Relaxed structures from a DFT study of Hf(NMe2)4 adsorbed on bare AlN(10-10)

They can include metastable forms and reference structures, such as a clean host or a free molecule. Learned potentials proposed many of the starting structures, and made any amorphous part.

A slab (88 Al, 8 C, 24 H, 1 Hf and 92 N atoms), relaxed in r2SCAN+rVV10 with the first 88 atoms held:
213
Lattice="13.624 0 0 -4.8548 12.4616 0 0 0 33" pbc="T T F"
N 3.315 0.979 5
N 9.066 2.111 5
N 1.194 3.244 5
N 6.945 4.377 5
N -0.928 5.51 5
N 4.824 6.643 5
N 10.575 7.776 5
N 2.703 8.909 5
N 8.454 10.042 5
N 0.581 11.175 5
N 6.333 12.307 5
Al 12.464 1.041 5.201
Al 4.592 2.174 5.201
Al 10.343 3.307 5.201
Al 2.47 4.44 5.201
Al 8.222 5.573 5.201
Al 0.349 6.705 5.201
Al 6.101 7.838 5.201
Al -1.772 8.971 5.201
Al 3.979 10.104 5.201
Al -3.893 11.237 5.201
Al 1.858 12.37 5.201
N 0.442 0.414 5.84
Al 9.7 0.579 5.763
N 6.193 1.547 5.84
Al 1.828 1.712 5.763
N 11.944 2.68 5.84
Al 7.579 2.845 5.763
N 4.072 3.813 5.84
Al -0.294 3.978 5.763
N 9.823 4.946 5.84
Al 5.458 5.111 5.763
N 1.95 6.079 5.84
Al -2.415 6.244 5.763
N 7.702 7.212 5.84
Al 3.337 7.377 5.763
N -0.171 8.345 5.84
Al 9.088 8.509 5.763
N 5.581 9.477 5.84
Al 1.215 9.642 5.763
N -2.292 10.61 5.84
Al 6.967 10.775 5.763
N 3.459 11.743 5.84
Al -0.906 11.908 5.763
N 10.11 0.962 7.64
N 2.237 2.095 7.64
N 7.988 3.228 7.64
N 0.116 4.361 7.64
N 5.867 5.494 7.64
N -2.006 6.627 7.64
N 3.746 7.759 7.64
N 9.497 8.892 7.64
N 1.625 10.025 7.64
N 7.376 11.158 7.64
N -0.497 12.291 7.64
Al 5.735 1.119 7.68
Al 11.487 2.252 7.68
Al 3.614 3.384 7.68
Al 9.365 4.517 7.68
Al 1.493 5.65 7.68
Al 7.244 6.783 7.68
Al -0.628 7.916 7.68
Al 5.123 9.049 7.68
Al -2.75 10.182 7.68
Al 3.002 11.315 7.68
Al 8.753 12.447 7.68
N 7.236 0.398 8.535
Al 2.873 0.565 8.512
N 12.988 1.531 8.535
Al 8.625 1.698 8.512
N 5.115 2.664 8.535
Al 0.752 2.831 8.512
N 10.866 3.797 8.535
Al 6.503 3.964 8.512
N 2.994 4.929 8.535
Al -1.369 5.096 8.512
N 8.745 6.062 8.535
Al 4.382 6.229 8.512
N 0.872 7.195 8.535
Al 10.133 7.362 8.512
N 6.624 8.328 8.535
Al 2.261 8.495 8.512
N -1.249 9.461 8.535
Al 8.012 9.628 8.512
N 4.503 10.594 8.535
Al 0.14 10.761 8.512
N -3.37 11.727 8.535
Al 5.891 11.894 8.512
Al 6.805 0.005 10.347
N 3.303 0.973 10.326
Al 12.557 1.124 10.344
N 9.037 2.099 10.326
N 1.173 3.232 10.313
Al 10.428 3.394 10.346
N 6.911 4.364 10.327
Al 2.564 4.523 10.317
N -0.937 5.497 10.314
Al 8.316 5.653 10.349
N 4.809 6.632 10.321
Al 0.439 6.799 10.319
N 10.574 7.745 10.333
Al 6.198 7.921 10.342
N 2.696 8.888 10.328
Al -1.671 9.052 10.349
N 8.444 10.021 10.325
Al 4.071 10.196 10.342
N 0.57 11.154 10.326
Al -3.792 11.322 10.348
N 6.314 12.288 10.324
Al 4.683 2.286 10.364
N 0.429 0.396 11.216
Al 9.666 0.556 11.176
N 6.165 1.537 11.223
Al 1.8 1.693 11.168
N 11.909 2.647 11.206
Al 7.542 2.833 11.196
Al -0.354 3.938 11.161
N 9.8 4.919 11.225
Al 5.419 5.105 11.212
N 1.958 6.078 11.158
Al 11.195 6.19 11.216
N 7.685 7.187 11.214
Al 3.349 7.37 11.23
N -0.173 8.315 11.227
Al 9.068 8.469 11.175
N 5.555 9.455 11.207
Al 1.209 9.61 11.193
N -2.303 10.587 11.22
Al 6.934 10.739 11.169
N 3.434 11.728 11.217
Al -0.931 11.882 11.171
N 4.014 3.825 11.262
N 0.149 4.356 12.94
Al 1.497 5.65 12.878
N 10.117 0.981 13.016
N 2.251 2.139 13.026
N 7.996 3.251 13.043
N 5.851 5.492 13.014
N -1.955 6.617 13.047
N 9.534 8.902 13.016
N 1.64 10.031 13.019
N 7.396 11.168 13.007
N -0.484 12.309 13.013
Al 0.008 0 13.087
Al 5.744 1.162 13.092
Al 11.497 2.296 13.093
Al 3.61 3.464 13.133
Al 9.425 4.534 13.118
Al 7.263 6.781 13.081
N 3.765 7.752 13.068
Al -0.601 7.926 13.066
Al 5.14 9.066 13.072
Al -2.709 10.2 13.096
Al 3.018 11.345 13.09
Al 2.777 0.489 13.646
Al 0.616 2.721 13.595
Al 10.054 7.252 13.644
Al 7.921 9.524 13.626
Al 0.049 10.674 13.639
Al 5.792 11.802 13.638
Al 8.517 1.608 13.66
Al 6.398 3.888 13.726
N 12.98 1.524 13.847
N 6.641 8.339 13.816
N 4.514 10.607 13.846
N 7.231 0.415 13.864
N 5.085 2.687 13.853
N 10.92 3.827 13.874
Al -1.35 5.025 13.889
N 8.761 6.075 13.86
N 0.919 7.146 13.85
Al 2.248 8.493 13.858
N -1.214 9.456 13.867
N -3.346 11.743 13.853
Al 4.433 6.241 13.984
N 2.869 5.049 14.058
N -0.442 5.343 15.635
Hf 1.725 6.164 15.576
H 6.334 4.559 15.714
H 4.615 4.067 15.775
N 4.928 6.173 15.806
N 2.243 8.403 15.779
H 0.127 8.719 15.841
H -1.369 7.237 15.873
H 0.376 3.404 16.014
H 4.304 8.745 15.987
C 5.3 4.828 16.139
H 5.927 8.032 16.116
H 1.106 10.135 16.245
H -1.366 3.515 16.255
C 1.039 9.038 16.345
C -0.427 4.065 16.379
C -1.307 6.275 16.39
H 6.92 6.631 16.355
H 11.3 5.867 16.487
C 5.902 7.021 16.502
C 3.392 8.889 16.55
H 3.297 9.966 16.721
H 2.8 4.223 16.815
H 5.469 4.687 17.214
H -0.229 4.236 17.441
H -0.921 6.448 17.401
H 0.958 8.838 17.418
H 3.47 8.373 17.513
N 1.799 5.91 17.609
H 5.696 7.033 17.582
C 2.523 4.668 17.787
H 1.925 3.909 18.314
H 3.463 4.807 18.338
H 0.813 7.361 18.761
C 1.4 6.451 18.882
H 0.788 5.734 19.454
H 2.271 6.695 19.509

A slab (88 Al and 88 N atoms), relaxed in r2SCAN+rVV10 with the first 88 atoms held:
176
Lattice="13.624 0 0 -4.8548 12.4616 0 0 0 26" pbc="T T F"
N 3.315 0.979 5
N 9.066 2.111 5
N 1.194 3.244 5
N 6.945 4.377 5
N -0.928 5.51 5
N 4.824 6.643 5
N 10.575 7.776 5
N 2.703 8.909 5
N 8.454 10.042 5
N 0.581 11.175 5
N 6.333 12.307 5
Al 12.464 1.041 5.201
Al 4.592 2.174 5.201
Al 10.343 3.307 5.201
Al 2.47 4.44 5.201
Al 8.222 5.573 5.201
Al 0.349 6.705 5.201
Al 6.101 7.838 5.201
Al -1.772 8.971 5.201
Al 3.979 10.104 5.201
Al -3.893 11.237 5.201
Al 1.858 12.37 5.201
N 0.442 0.414 5.84
Al 9.7 0.579 5.763
N 6.193 1.547 5.84
Al 1.828 1.712 5.763
N 11.944 2.68 5.84
Al 7.579 2.845 5.763
N 4.072 3.813 5.84
Al -0.294 3.978 5.763
N 9.823 4.946 5.84
Al 5.458 5.111 5.763
N 1.95 6.079 5.84
Al -2.415 6.244 5.763
N 7.702 7.212 5.84
Al 3.337 7.377 5.763
N -0.171 8.345 5.84
Al 9.088 8.509 5.763
N 5.581 9.477 5.84
Al 1.215 9.642 5.763
N -2.292 10.61 5.84
Al 6.967 10.775 5.763
N 3.459 11.743 5.84
Al -0.906 11.908 5.763
N 10.11 0.962 7.64
N 2.237 2.095 7.64
N 7.988 3.228 7.64
N 0.116 4.361 7.64
N 5.867 5.494 7.64
N -2.006 6.627 7.64
N 3.746 7.759 7.64
N 9.497 8.892 7.64
N 1.625 10.025 7.64
N 7.376 11.158 7.64
N -0.497 12.291 7.64
Al 5.735 1.119 7.68
Al 11.487 2.252 7.68
Al 3.614 3.384 7.68
Al 9.365 4.517 7.68
Al 1.493 5.65 7.68
Al 7.244 6.783 7.68
Al -0.628 7.916 7.68
Al 5.123 9.049 7.68
Al -2.75 10.182 7.68
Al 3.002 11.315 7.68
Al 8.753 12.447 7.68
N 7.236 0.398 8.535
Al 2.873 0.565 8.512
N 12.988 1.531 8.535
Al 8.625 1.698 8.512
N 5.115 2.664 8.535
Al 0.752 2.831 8.512
N 10.866 3.797 8.535
Al 6.503 3.964 8.512
N 2.994 4.929 8.535
Al -1.369 5.096 8.512
N 8.745 6.062 8.535
Al 4.382 6.229 8.512
N 0.872 7.195 8.535
Al 10.133 7.362 8.512
N 6.624 8.328 8.535
Al 2.261 8.495 8.512
N -1.249 9.461 8.535
Al 8.012 9.628 8.512
N 4.503 10.594 8.535
Al 0.14 10.761 8.512
N -3.37 11.727 8.535
Al 5.891 11.894 8.512
N 3.3 0.965 10.324
Al 12.561 1.131 10.346
N 9.051 2.098 10.324
Al 4.688 2.264 10.346
N 1.179 3.23 10.324
Al 10.44 3.397 10.347
N 6.93 4.363 10.324
Al 2.567 4.53 10.347
N -0.943 5.496 10.324
Al 8.318 5.663 10.347
N 4.809 6.629 10.324
Al 0.446 6.796 10.347
N 10.56 7.762 10.324
Al 6.197 7.929 10.346
N 2.688 8.895 10.324
Al -1.675 9.061 10.346
N 8.439 10.028 10.324
Al 4.076 10.194 10.346
N 0.567 11.161 10.324
Al -3.797 11.327 10.346
N 6.318 12.293 10.324
Al 1.955 12.46 10.346
N 0.422 0.396 11.218
Al 9.672 0.552 11.178
N 6.174 1.529 11.218
Al 1.799 1.685 11.178
N 11.925 2.662 11.218
Al 7.551 2.818 11.178
N 4.052 3.795 11.218
Al -0.322 3.951 11.178
N 9.804 4.928 11.218
Al 5.429 5.084 11.178
N 1.931 6.061 11.218
Al 11.181 6.217 11.178
N 7.682 7.193 11.218
Al 3.308 7.35 11.178
N -0.19 8.326 11.218
Al 9.059 8.483 11.178
N 5.561 9.459 11.218
Al 1.187 9.615 11.178
N -2.311 10.592 11.218
Al 6.938 10.748 11.178
N 3.44 11.725 11.218
Al -0.934 11.881 11.178
N 10.13 0.982 13.018
N 2.257 2.114 13.018
N 8.009 3.247 13.019
N 0.136 4.38 13.018
N 5.887 5.513 13.018
N -1.985 6.646 13.018
N 3.766 7.779 13.019
N 9.517 8.912 13.018
N 1.645 10.044 13.019
N 7.396 11.177 13.018
N -0.476 12.31 13.018
Al 0.013 0.013 13.095
Al 5.764 1.146 13.095
Al 11.516 2.279 13.095
Al 3.643 3.412 13.095
Al 9.395 4.545 13.096
Al 1.522 5.677 13.095
Al 7.273 6.81 13.095
Al -0.6 7.943 13.095
Al 5.152 9.076 13.095
Al -2.721 10.209 13.095
Al 3.031 11.342 13.095
Al 2.778 0.475 13.658
Al 8.529 1.609 13.658
Al 0.656 2.741 13.658
Al 6.408 3.874 13.658
Al -1.465 5.007 13.658
Al 4.287 6.14 13.658
Al 10.038 7.273 13.658
Al 2.165 8.405 13.658
Al 7.917 9.539 13.658
Al 0.044 10.671 13.658
Al 5.796 11.805 13.658
N 7.252 0.413 13.858
N 13.004 1.546 13.858
N 5.131 2.679 13.857
N 10.883 3.812 13.858
N 3.01 4.945 13.858
N 8.761 6.078 13.858
N 0.888 7.21 13.858
N 6.64 8.343 13.858
N -1.233 9.476 13.858
N 4.519 10.61 13.858
N -3.354 11.742 13.858

The free adsorbate (8 C, 24 H, 1 Hf and 4 N atoms), relaxed in r2SCAN+rVV10:
37
pbc="F F F"
Hf -0.019 -0.001 -0.02
C -1.914 2.181 -0.66
N -1.763 0.742 -0.75
C -2.892 0.11 -1.391
H -1.031 2.637 -0.194
H -2.031 2.644 -1.651
H -2.788 2.468 -0.055
H -3.039 0.484 -2.416
H -3.828 0.294 -0.843
H -2.741 -0.969 -1.449
C 1.05 -2.666 -1.385
N 0.144 -1.966 -0.505
C -0.752 -2.871 0.189
H 0.509 -3.23 -2.16
H 1.715 -1.959 -1.884
H 1.672 -3.39 -0.837
H -1.39 -3.432 -0.51
H -1.415 -2.32 0.866
H -0.204 -3.607 0.796
C 1.49 1.523 -2.203
N 1.55 0.99 -0.857
C 2.795 1.326 -0.202
H 0.534 1.278 -2.674
H 2.289 1.113 -2.838
H 1.598 2.619 -2.214
H 2.817 0.929 0.815
H 3.661 0.917 -0.743
H 2.941 2.416 -0.137
C -0.779 0.994 2.871
N 0.05 0.181 2.011
C 1.001 -0.606 2.768
H -1.499 1.569 2.283
H -1.349 0.381 3.586
H -0.182 1.705 3.461
H 1.597 -1.241 2.103
H 1.7 0.028 3.335
H 0.501 -1.268 3.492
